Relaxed structures from a DFT study of one V atom on free-standing graphene with a six-atom hole (one ring) whose 6 rim atoms are replaced by O

They can include metastable forms and reference structures, such as a clean host or a free molecule. Learned potentials proposed many of the starting structures, and made any amorphous part.

A slab (C60O6V, net moment 2 μB), relaxed in r2SCAN+rVV10:
67
Lattice="14.7285 0 0 -7.3642 12.7552 0 0 0 14" pbc="T T F"
C 3.648 0.692 0.03
C 6.127 0.693 0.03
C 8.607 0.693 0.03
C 11.085 0.691 0.029
O 2.441 1.394 0.031
C 4.889 1.392 0.031
C 7.368 1.404 0.03
C 9.845 1.395 0.03
O 12.303 1.385 0.029
O 0.002 2.802 0.03
C 2.432 2.792 0.03
C 4.899 2.813 0.031
C 7.368 2.815 0.031
C 9.835 2.814 0.03
C 12.306 2.798 0.03
C -1.209 3.496 0.03
C 1.217 3.493 0.03
C 3.661 3.514 0.03
C 6.13 3.522 0.031
C 8.605 3.524 0.031
C 11.075 3.514 0.03
C -1.224 4.921 0.03
C 1.228 4.918 0.03
C 3.675 4.933 0.03
C 6.135 4.947 0.031
C 8.598 4.947 0.031
C 11.057 4.937 0.03
C -2.447 5.644 0.03
C 0.002 5.641 0.03
C 2.45 5.64 0.03
C 4.91 5.649 0.03
C 7.368 5.663 0.031
C 9.823 5.654 0.03
C -2.453 7.074 0.03
C 0 7.061 0.029
C 2.453 7.068 0.029
C 4.913 7.078 0.03
C 7.367 7.082 0.03
C 9.816 7.084 0.03
C -3.688 7.792 0.03
C -1.23 7.779 0.029
C 1.231 7.778 0.029
C 3.688 7.785 0.029
C 6.14 7.793 0.03
C 8.592 7.806 0.03
C -3.699 9.215 0.029
C -1.236 9.205 0.029
C 1.235 9.203 0.029
C 3.694 9.205 0.028
C 6.13 9.214 0.03
C 8.6 9.23 0.029
C -4.928 9.936 0.029
C -2.465 9.916 0.029
C 0 9.911 0.029
C 2.465 9.913 0.028
C 4.93 9.908 0.029
O 7.356 9.939 0.03
O -4.937 11.339 0.028
C -2.479 11.34 0.029
C 0.001 11.325 0.029
C 2.48 11.335 0.028
O 4.945 11.331 0.027
C -3.715 12.047 0.029
C -1.238 12.036 0.03
C 1.242 12.035 0.029
C 3.709 12.054 0.028
V 6.984 12.077 0.029

A slab (C60O6V, net moment 1 μB), relaxed in r2SCAN+rVV10:
67
Lattice="14.7285 0 0 -7.3642 12.7552 0 0 0 14" pbc="T T F"
C 3.657 0.702 0.02
C 6.133 0.707 0.02
C 8.607 0.708 0.02
C 11.066 0.695 0.019
O 2.449 1.408 0.02
C 4.896 1.405 0.02
C 7.371 1.419 0.02
C 9.843 1.412 0.02
O 12.307 1.392 0.019
O 0.008 2.802 0.02
C 2.444 2.804 0.02
C 4.909 2.828 0.019
C 7.374 2.832 0.02
C 9.839 2.831 0.02
C 12.314 2.823 0.02
C -1.201 3.51 0.02
C 1.234 3.504 0.02
C 3.673 3.53 0.019
C 6.138 3.539 0.019
C 8.61 3.541 0.02
C 11.078 3.528 0.02
C -1.212 4.936 0.02
C 1.238 4.931 0.019
C 3.686 4.95 0.018
C 6.144 4.965 0.019
C 8.606 4.965 0.019
C 11.065 4.951 0.02
C -2.438 5.656 0.02
C 0.014 5.653 0.02
C 2.461 5.656 0.019
C 4.921 5.67 0.018
C 7.376 5.682 0.019
C 9.83 5.669 0.02
C -2.443 7.086 0.02
C 0.011 7.073 0.02
C 2.465 7.086 0.018
C 4.927 7.1 0.018
C 7.377 7.103 0.018
C 9.826 7.1 0.02
C -3.678 7.805 0.02
C -1.22 7.791 0.02
C 1.242 7.791 0.019
C 3.701 7.806 0.018
C 6.152 7.819 0.018
C 8.603 7.825 0.019
C -3.691 9.227 0.02
C -1.226 9.216 0.02
C 1.246 9.215 0.019
C 3.712 9.227 0.018
C 6.162 9.248 0.018
C 8.599 9.252 0.019
C -2.456 9.928 0.02
C 0.01 9.923 0.02
C 2.475 9.924 0.019
C 4.951 9.933 0.018
C -4.92 9.952 0.02
O 7.372 9.956 0.019
O -4.916 11.349 0.02
C 0.006 11.337 0.02
C 2.478 11.345 0.019
C -2.469 11.351 0.02
O 4.941 11.364 0.019
C -1.231 12.049 0.02
C 1.243 12.048 0.02
C -3.707 12.055 0.02
C 3.701 12.061 0.019
V 6.611 12.751 0.02

A slab (C60O6V, net moment 1 μB), relaxed in r2SCAN+rVV10:
67
Lattice="14.7285 0 0 -7.3642 12.7552 0 0 0 14" pbc="T T F"
O 5.189 10.891 6.123
C 5.02 9.812 6.891
C 3.734 9.218 7.236
O 7.377 9.859 7.242
C 6.18 9.134 7.268
V 5.646 12.247 7.322
C 3.697 7.807 7.428
C 8.59 9.218 7.416
C 2.507 9.96 7.402
O -4.93 11.332 7.446
C 0.007 7.089 7.526
C 2.456 7.096 7.504
C 4.909 7.075 7.513
C -1.227 7.803 7.533
C 1.243 7.81 7.476
C 6.148 7.763 7.512
C 8.6 7.801 7.531
C -3.701 9.222 7.52
C -1.229 9.23 7.525
C 1.266 9.244 7.46
C -4.931 9.938 7.465
C -2.462 9.93 7.525
C 0.015 9.941 7.526
C -2.486 11.354 7.54
C -3.736 12.048 7.524
C 3.618 0.698 7.58
C 6.094 0.71 7.641
O 2.417 1.408 7.591
C 4.858 1.4 7.628
C 2.409 2.801 7.611
C 4.872 2.824 7.648
C 1.199 3.514 7.624
C 3.636 3.527 7.619
C 1.22 4.942 7.593
C 3.657 4.944 7.599
C -1.233 4.952 7.622
C -2.453 5.67 7.62
C -0.002 5.671 7.576
C 2.442 5.663 7.57
C 4.896 5.656 7.598
C -2.448 7.097 7.569
C 7.374 7.07 7.586
C 9.819 7.094 7.585
C -3.686 7.806 7.556
C -0.003 11.349 7.582
C 2.498 11.388 7.623
C -1.253 12.053 7.59
C 8.559 0.725 7.734
C 7.326 1.428 7.702
O -0.022 2.832 7.662
C 7.335 2.836 7.714
C -1.226 3.527 7.68
C 6.098 3.535 7.679
C 8.571 3.56 7.727
C 11.048 3.554 7.738
C 6.114 4.957 7.654
C 8.584 4.972 7.683
C 11.048 4.964 7.672
C 7.355 5.67 7.652
C 9.81 5.672 7.653
C 1.235 12.061 7.657
C 9.761 1.471 7.795
C 12.283 2.84 7.752
C 9.791 2.875 7.765
C 3.693 12.157 7.823
C 10.938 0.752 7.866
O 12.228 1.443 7.877

A slab (C60O6V, net moment 3 μB), relaxed in r2SCAN+rVV10:
67
Lattice="14.7285 0 0 -7.3642 12.7552 0 0 0 14" pbc="T T F"
O 12.636 1.567 6.288
O 5.27 11.189 6.283
C 12.391 2.851 6.549
C 5.025 9.905 6.545
O 2.41 1.434 6.619
C 2.426 2.829 6.626
O 0.024 2.902 6.555
C -1.165 3.609 6.593
C 1.229 3.559 6.604
C -1.196 5 6.641
C 1.25 4.982 6.63
C -2.442 5.668 6.649
C 0.028 5.71 6.639
C 7.392 7.046 6.639
C -2.449 7.092 6.65
C 4.922 7.089 6.649
C 6.168 7.757 6.64
C 8.614 7.774 6.63
C 6.199 9.147 6.59
C 8.593 9.198 6.604
C -4.938 9.927 6.627
O 7.388 9.854 6.553
O -4.955 11.322 6.621
C 3.595 0.708 6.673
C 4.84 1.403 6.728
C 4.879 2.829 6.699
C 3.654 3.543 6.654
C 6.112 3.529 6.717
C 11.1 3.489 6.72
C 6.133 4.95 6.667
C 8.611 4.932 6.683
C 11.077 4.92 6.685
C 3.679 4.962 6.651
C 7.38 5.643 6.656
C 9.836 5.633 6.682
C 2.47 5.693 6.652
C 4.916 5.664 6.651
C 0.016 7.113 6.655
C 2.472 7.123 6.68
C 9.834 7.063 6.652
C -3.685 7.794 6.651
C -1.232 7.807 6.665
C 1.246 7.823 6.681
C 3.713 7.836 6.684
C -3.711 9.213 6.654
C -1.252 9.227 6.716
C 3.736 9.266 6.718
C -2.485 9.927 6.699
C -2.525 11.354 6.728
C -3.769 12.049 6.673
C 6.064 0.706 6.824
C 7.347 2.821 6.811
C 8.602 3.516 6.78
C 1.238 9.24 6.778
C -0.018 9.935 6.809
C -1.301 12.05 6.823
C 7.299 1.416 6.914
C 9.829 2.81 6.902
C 2.465 9.945 6.899
C -0.065 11.339 6.913
V 12.506 -0.001 7.166
C 8.506 0.718 7.151
C 1.142 12.038 7.15
C 9.725 1.442 7.268
C 2.36 11.312 7.267
C 10.802 0.67 7.717
C 3.438 12.084 7.716

A slab (C60O6V, net moment 1 μB), relaxed in r2SCAN+rVV10:
67
Lattice="14.7285 0 0 -7.3642 12.7552 0 0 0 14" pbc="T T F"
C 3.642 0.685 0.035
C 6.119 0.687 0.034
C 8.6 0.687 0.034
C 11.08 0.685 0.034
O 2.425 1.378 0.035
C 4.882 1.388 0.034
C 7.36 1.397 0.033
C 9.838 1.387 0.033
O 12.288 1.387 0.033
O -0.003 2.795 0.033
C 2.419 2.79 0.034
C 4.891 2.808 0.034
C 7.359 2.809 0.033
C 9.827 2.807 0.032
C 12.295 2.787 0.033
C -1.219 3.488 0.033
C 1.208 3.489 0.033
C 3.653 3.508 0.034
C 6.122 3.517 0.033
C 8.597 3.516 0.032
C 11.067 3.508 0.032
C -1.229 4.913 0.032
C 1.223 4.916 0.033
C 3.67 4.929 0.033
C 6.128 4.941 0.033
C 8.591 4.94 0.032
C 11.052 4.929 0.032
C -2.452 5.635 0.032
C -0.003 5.635 0.032
C 2.446 5.638 0.033
C 4.906 5.648 0.033
C 9.817 5.644 0.032
C 7.36 5.657 0.033
C -2.455 7.064 0.032
C -0.002 7.055 0.033
C 2.452 7.067 0.033
C 4.911 7.078 0.034
C 7.359 7.076 0.033
C 9.814 7.071 0.033
C -3.689 7.778 0.033
C -1.232 7.772 0.033
C 1.23 7.774 0.033
C 3.687 7.787 0.034
C 6.137 7.798 0.034
C 8.588 7.788 0.033
C -3.697 9.2 0.034
C -1.237 9.197 0.033
C 1.235 9.199 0.034
C 3.698 9.207 0.034
C 6.128 9.224 0.035
C 8.597 9.206 0.034
C -4.929 9.901 0.034
C -2.466 9.907 0.034
C -0.002 9.905 0.034
C 2.464 9.911 0.034
C 4.929 9.931 0.035
O 7.373 9.931 0.035
O -4.947 11.324 0.036
C -2.482 11.328 0.034
C -0.003 11.318 0.034
C 2.477 11.333 0.034
O 4.938 11.333 0.035
C -3.71 12.046 0.035
C -1.243 12.028 0.034
C 1.238 12.029 0.034
C 3.715 12.043 0.034
V 7.736 12.069 0.039
